Relaxed structures from a DFT study of the reaction SiH3* → SiH2* + H* (further dissociation; following SiH4 → SiH3* + H*; the grafted Si is bonded to three Rh of the surface) on bare Rh(111)

They can include metastable forms and reference structures, such as a clean host or a free molecule. Learned potentials proposed many of the starting structures, and made any amorphous part.

A slab (H4Rh64Si, net moment 0.9 μB), relaxed in r2SCAN+rVV10 with the first 32 atoms held:
69
Lattice="10.7142 0 0 -5.3571 9.2788 0 0 0 22.5" pbc="T T F"
Rh 0 1.546 6
Rh 2.679 1.546 6
Rh 5.357 1.546 6
Rh 8.036 1.546 6
Rh -1.339 3.866 6
Rh 1.339 3.866 6
Rh 4.018 3.866 6
Rh 6.696 3.866 6
Rh -2.679 6.186 6
Rh 0 6.186 6
Rh 2.679 6.186 6
Rh 5.357 6.186 6
Rh -4.018 8.506 6
Rh -1.339 8.506 6
Rh 1.339 8.506 6
Rh 4.018 8.506 6
Rh 1.339 0.773 8.187
Rh 4.018 0.773 8.187
Rh 6.696 0.773 8.187
Rh 9.375 0.773 8.187
Rh 0 3.093 8.187
Rh 2.679 3.093 8.187
Rh 5.357 3.093 8.187
Rh 8.036 3.093 8.187
Rh -1.339 5.413 8.187
Rh 1.339 5.413 8.187
Rh 4.018 5.413 8.187
Rh 6.696 5.413 8.187
Rh -2.679 7.732 8.187
Rh 0 7.732 8.187
Rh 2.679 7.732 8.187
Rh 5.357 7.732 8.187
Rh 0.011 -0.001 10.34
Rh 8.025 -0.001 10.34
Rh -1.339 2.319 10.342
Rh 1.335 2.322 10.336
Rh 6.7 2.322 10.336
Rh -2.679 4.64 10.342
Rh 0 4.64 10.343
Rh 2.684 4.631 10.34
Rh 5.351 4.63 10.34
Rh -4.013 6.969 10.34
Rh -1.339 6.955 10.336
Rh 1.335 6.968 10.34
Rh 4.018 6.959 10.334
Rh 2.69 0.006 10.355
Rh 5.346 0.006 10.355
Rh 4.018 2.307 10.355
Rh -0.027 1.537 12.523
Rh 8.063 1.537 12.523
Rh -1.339 3.866 12.485
Rh 1.334 3.895 12.523
Rh 4.018 3.905 12.5
Rh 6.702 3.895 12.523
Rh -2.7 6.167 12.523
Rh 0.022 6.167 12.524
Rh 2.677 6.185 12.491
Rh 5.358 6.185 12.491
Rh -4.052 8.486 12.5
Rh 1.373 8.486 12.5
Rh 4.018 8.507 12.491
Rh 2.655 1.56 12.615
Rh 5.381 1.56 12.615
Rh -1.339 8.477 12.615
H 1.353 2.311 13.546
H 6.682 2.312 13.546
H -1.341 6.975 13.547
Si 4.018 0.773 14.265
H 4.018 0.772 15.755

A slab (H4Rh64Si, net moment 1 μB), relaxed in r2SCAN+rVV10 with the first 32 atoms held:
69
Lattice="10.7142 0 0 -5.3571 9.2788 0 0 0 22.5" pbc="T T F"
Rh 0 1.546 6
Rh 2.679 1.546 6
Rh 5.357 1.546 6
Rh 8.036 1.546 6
Rh -1.339 3.866 6
Rh 1.339 3.866 6
Rh 4.018 3.866 6
Rh 6.696 3.866 6
Rh -2.679 6.186 6
Rh 0 6.186 6
Rh 2.679 6.186 6
Rh 5.357 6.186 6
Rh -4.018 8.506 6
Rh -1.339 8.506 6
Rh 1.339 8.506 6
Rh 4.018 8.506 6
Rh 1.339 0.773 8.187
Rh 4.018 0.773 8.187
Rh 6.696 0.773 8.187
Rh 9.375 0.773 8.187
Rh 0 3.093 8.187
Rh 2.679 3.093 8.187
Rh 5.357 3.093 8.187
Rh 8.036 3.093 8.187
Rh -1.339 5.413 8.187
Rh 1.339 5.413 8.187
Rh 4.018 5.413 8.187
Rh 6.696 5.413 8.187
Rh -2.679 7.732 8.187
Rh 0 7.732 8.187
Rh 2.679 7.732 8.187
Rh 5.357 7.732 8.187
Rh 0.007 0.007 10.346
Rh 2.671 0.007 10.346
Rh 5.354 0.002 10.344
Rh 8.038 0.002 10.344
Rh -1.33 2.323 10.345
Rh 4.008 2.323 10.345
Rh 6.696 2.314 10.341
Rh -2.669 4.634 10.34
Rh 0.002 4.629 10.346
Rh 2.676 4.63 10.345
Rh 5.347 4.634 10.34
Rh -4.018 6.971 10.34
Rh -1.335 6.962 10.342
Rh 1.339 6.956 10.344
Rh 4.013 6.962 10.342
Rh 1.339 2.32 10.37
Rh 5.39 1.557 12.522
Rh 8.003 1.558 12.52
Rh -1.373 3.885 12.5
Rh 4.051 3.885 12.499
Rh 6.696 3.872 12.491
Rh -2.684 6.183 12.492
Rh -0.026 6.209 12.521
Rh 2.704 6.209 12.521
Rh 5.362 6.183 12.492
Rh -4.018 8.467 12.5
Rh -1.332 8.471 12.521
Rh 1.339 8.505 12.502
Rh 4.01 8.472 12.522
Rh -0.037 1.525 12.598
Rh 2.716 1.525 12.598
Rh 1.339 3.909 12.598
H 4.014 0.778 13.548
H 9.383 0.773 13.549
H 1.337 5.401 13.551
Si 1.339 2.32 14.229
H 1.34 2.318 15.72

A slab (H4Rh64Si, net moment 1 μB), relaxed in r2SCAN+rVV10 with the first 32 atoms held:
69
Lattice="10.7142 0 0 -5.3571 9.2788 0 0 0 22.5" pbc="T T F"
Rh 0 1.546 6
Rh 2.679 1.546 6
Rh 5.357 1.546 6
Rh 8.036 1.546 6
Rh -1.339 3.866 6
Rh 1.339 3.866 6
Rh 4.018 3.866 6
Rh 6.696 3.866 6
Rh -2.679 6.186 6
Rh 0 6.186 6
Rh 2.679 6.186 6
Rh 5.357 6.186 6
Rh -4.018 8.506 6
Rh -1.339 8.506 6
Rh 1.339 8.506 6
Rh 4.018 8.506 6
Rh 1.339 0.773 8.187
Rh 4.018 0.773 8.187
Rh 6.696 0.773 8.187
Rh 9.375 0.773 8.187
Rh 0 3.093 8.187
Rh 2.679 3.093 8.187
Rh 5.357 3.093 8.187
Rh 8.036 3.093 8.187
Rh -1.339 5.413 8.187
Rh 1.339 5.413 8.187
Rh 4.018 5.413 8.187
Rh 6.696 5.413 8.187
Rh -2.679 7.732 8.187
Rh 0 7.732 8.187
Rh 2.679 7.732 8.187
Rh 5.357 7.732 8.187
Rh 0.013 0.006 10.345
Rh 5.351 0.001 10.344
Rh 8.038 0.002 10.342
Rh -1.329 2.325 10.344
Rh 4.006 2.324 10.344
Rh 6.696 2.315 10.333
Rh -2.671 4.637 10.337
Rh 0 4.629 10.345
Rh 2.678 4.628 10.344
Rh 5.351 4.637 10.339
Rh -4.016 6.969 10.346
Rh -1.338 6.962 10.343
Rh 1.337 6.955 10.343
Rh 4.016 6.961 10.336
Rh 2.668 0.005 10.351
Rh 1.34 2.319 10.361
Rh 5.393 1.56 12.516
Rh 8.001 1.556 12.516
Rh -1.37 3.882 12.497
Rh 4.05 3.885 12.498
Rh 6.694 3.868 12.488
Rh -2.681 6.149 12.516
Rh -0.015 6.203 12.519
Rh 2.705 6.209 12.518
Rh 5.349 6.176 12.494
Rh -4.044 8.477 12.525
Rh -1.308 8.485 12.548
Rh 1.341 8.505 12.5
Rh 4.008 8.47 12.516
Rh -0.039 1.526 12.593
Rh 2.717 1.539 12.596
Rh 1.34 3.908 12.596
H 4.065 0.768 13.535
H 9.338 0.754 13.526
H 1.344 5.449 13.533
H -2.676 7.693 13.493
Si 1.335 2.318 14.243

A slab (H4Rh64Si, net moment 1 μB), relaxed in r2SCAN+rVV10 with the first 32 atoms held:
69
Lattice="10.7142 0 0 -5.3571 9.2788 0 0 0 22.5" pbc="T T F"
Rh 0 1.546 6
Rh 2.679 1.546 6
Rh 5.357 1.546 6
Rh 8.036 1.546 6
Rh -1.339 3.866 6
Rh 1.339 3.866 6
Rh 4.018 3.866 6
Rh 6.696 3.866 6
Rh -2.679 6.186 6
Rh 0 6.186 6
Rh 2.679 6.186 6
Rh 5.357 6.186 6
Rh -4.018 8.506 6
Rh -1.339 8.506 6
Rh 1.339 8.506 6
Rh 4.018 8.506 6
Rh 1.339 0.773 8.187
Rh 4.018 0.773 8.187
Rh 6.696 0.773 8.187
Rh 9.375 0.773 8.187
Rh 0 3.093 8.187
Rh 2.679 3.093 8.187
Rh 5.357 3.093 8.187
Rh 8.036 3.093 8.187
Rh -1.339 5.413 8.187
Rh 1.339 5.413 8.187
Rh 4.018 5.413 8.187
Rh 6.696 5.413 8.187
Rh -2.679 7.732 8.187
Rh 0 7.732 8.187
Rh 2.679 7.732 8.187
Rh 5.357 7.732 8.187
Rh 0.01 0.006 10.343
Rh 2.668 0.005 10.343
Rh 5.352 0.003 10.341
Rh 8.04 0.003 10.341
Rh -1.33 2.327 10.341
Rh 4.008 2.326 10.341
Rh 6.696 2.318 10.333
Rh -2.672 4.638 10.335
Rh 5.35 4.638 10.335
Rh -4.018 6.965 10.34
Rh -1.336 6.959 10.333
Rh 1.339 6.955 10.333
Rh 4.014 6.959 10.334
Rh 1.339 2.321 10.363
Rh 0.004 4.626 10.353
Rh 2.674 4.626 10.352
Rh 5.393 1.558 12.517
Rh 7.999 1.558 12.515
Rh -1.388 3.876 12.523
Rh 4.067 3.876 12.523
Rh 6.696 3.87 12.489
Rh -2.691 6.192 12.488
Rh -0.012 6.228 12.52
Rh 2.69 6.228 12.52
Rh 5.37 6.192 12.488
Rh -4.018 8.47 12.5
Rh -1.33 8.467 12.517
Rh 1.339 8.491 12.496
Rh 4.009 8.468 12.517
Rh -0.042 1.514 12.587
Rh 2.721 1.514 12.587
Rh 1.339 3.894 12.679
H 4.066 0.748 13.524
H 9.331 0.745 13.525
H -0.044 4.717 13.515
H 2.725 4.717 13.515
Si 1.339 2.205 14.267

A slab (H4Rh64Si, net moment 1 μB), relaxed in r2SCAN+rVV10 with the first 32 atoms held:
69
Lattice="10.7142 0 0 -5.3571 9.2788 0 0 0 22.5" pbc="T T F"
Rh 0 1.546 6
Rh 2.679 1.546 6
Rh 5.357 1.546 6
Rh 8.036 1.546 6
Rh -1.339 3.866 6
Rh 1.339 3.866 6
Rh 4.018 3.866 6
Rh 6.696 3.866 6
Rh -2.679 6.186 6
Rh 0 6.186 6
Rh 2.679 6.186 6
Rh 5.357 6.186 6
Rh -4.018 8.506 6
Rh -1.339 8.506 6
Rh 1.339 8.506 6
Rh 4.018 8.506 6
Rh 1.339 0.773 8.187
Rh 4.018 0.773 8.187
Rh 6.696 0.773 8.187
Rh 9.375 0.773 8.187
Rh 0 3.093 8.187
Rh 2.679 3.093 8.187
Rh 5.357 3.093 8.187
Rh 8.036 3.093 8.187
Rh -1.339 5.413 8.187
Rh 1.339 5.413 8.187
Rh 4.018 5.413 8.187
Rh 6.696 5.413 8.187
Rh -2.679 7.732 8.187
Rh 0 7.732 8.187
Rh 2.679 7.732 8.187
Rh 5.357 7.732 8.187
Rh 2.675 0.004 10.347
Rh 5.358 0.003 10.341
Rh 8.042 0.004 10.347
Rh 10.706 0.007 10.345
Rh -1.336 2.317 10.349
Rh 4.018 2.314 10.346
Rh 6.707 2.32 10.346
Rh 0.004 4.626 10.342
Rh 2.673 4.636 10.348
Rh 5.359 4.633 10.34
Rh 8.033 4.628 10.333
Rh -4.017 6.965 10.336
Rh -1.339 6.958 10.335
Rh 1.338 6.961 10.341
Rh 4.014 6.964 10.336
Rh 1.332 2.322 10.351
Rh 5.368 1.569 12.515
Rh 1.359 3.865 12.526
Rh 4.032 3.875 12.5
Rh 6.681 3.881 12.496
Rh -1.354 3.953 12.547
Rh -2.685 6.198 12.488
Rh -0.018 6.211 12.517
Rh 2.707 6.187 12.515
Rh 5.358 6.186 12.49
Rh -4.024 8.463 12.522
Rh -1.327 8.473 12.519
Rh 1.321 8.488 12.531
Rh 4.032 8.465 12.522
Rh 0.032 1.533 12.586
Rh 7.989 1.539 12.609
Rh 2.692 1.571 12.552
H 1.353 0.766 13.529
H 4.036 0.776 13.495
H 1.349 5.422 13.49
H 2.636 9.243 13.506
Si -1.332 2.424 14.217
